Relaxed crystal structures

Ba3RuO6 (P21/c), relaxed in r2SCAN:
{"group": "P2_1/c", "cell": {"a": 6.272, "b": 6.115, "c": 10.46, "beta": 123.67}, "sites": [["Ba", "2a", 0, 0, 0], ["Ba", "4e", 0.2732, 0.0251, 0.7568], ["Ru", "2d", 0.5, 0, 0.5], ["O", "4e", 0.2069, 0.0136, 0.294], ["O", "4e", 0.324, 0.7034, 0.0553], ["O", "4e", 0.3666, 0.2403, 0.553]]}

Ba2InRuO6 (P-3m1), relaxed in r2SCAN:
{"group": "P-3m1", "cell": {"a": 5.862, "c": 14.509}, "sites": [["Ba", "2c", 0, 0, 0.2473], ["Ba", "2d", "1/3", "2/3", 0.0946], ["Ba", "2d", "1/3", "2/3", 0.4019], ["In", "1a", 0, 0, 0], ["In", "2d", "1/3", "2/3", 0.6514], ["Ru", "1b", 0, 0, 0.5], ["Ru", "2d", "1/3", "2/3", 0.8431], ["O", "6i", 0.1561, 0.8439, 0.5778], ["O", "6i", 0.1728, 0.8272, 0.9155], ["O", "6i", 0.513, 0.487, 0.2427]]}

SrLaScTiO6 (Pc), no spin, relaxed in r2SCAN:
{"group": "Pc", "cell": {"a": 5.619, "b": 5.648, "c": 9.722, "beta": 125.16}, "sites": [["Sr", "2a", 0, 0.2266, 0], ["La", "2a", 0.4879, 0.2833, 0.4999], ["Sc", "2a", 0.7446, 0.2467, 0.2497], ["Ti", "2a", 0.2456, 0.2485, 0.7504], ["O", "2a", 0.0116, 0.4671, 0.7828], ["O", "2a", 0.0812, 0.0299, 0.2893], ["O", "2a", 0.4265, 0.4815, 0.2134], ["O", "2a", 0.4826, 0.0444, 0.7088], ["O", "2a", 0.5476, 0.2676, 0.9909], ["O", "2a", 0.9225, 0.2375, 0.507]]}

SrLaMgNbO6 (Pc), no spin, relaxed in r2SCAN:
{"group": "Pc", "cell": {"a": 5.626, "b": 5.667, "c": 9.749, "beta": 125.25}, "sites": [["Sr", "2a", 0, 0.2237, 0], ["La", "2a", 0.4892, 0.2862, 0.5019], ["Mg", "2a", 0.7446, 0.2478, 0.2501], ["Nb", "2a", 0.2454, 0.2471, 0.7504], ["O", "2a", 0.0059, 0.4646, 0.783], ["O", "2a", 0.0833, 0.0355, 0.2909], ["O", "2a", 0.4234, 0.4798, 0.2117], ["O", "2a", 0.4854, 0.0434, 0.7081], ["O", "2a", 0.5516, 0.2691, 0.9934], ["O", "2a", 0.9176, 0.235, 0.5053]]}
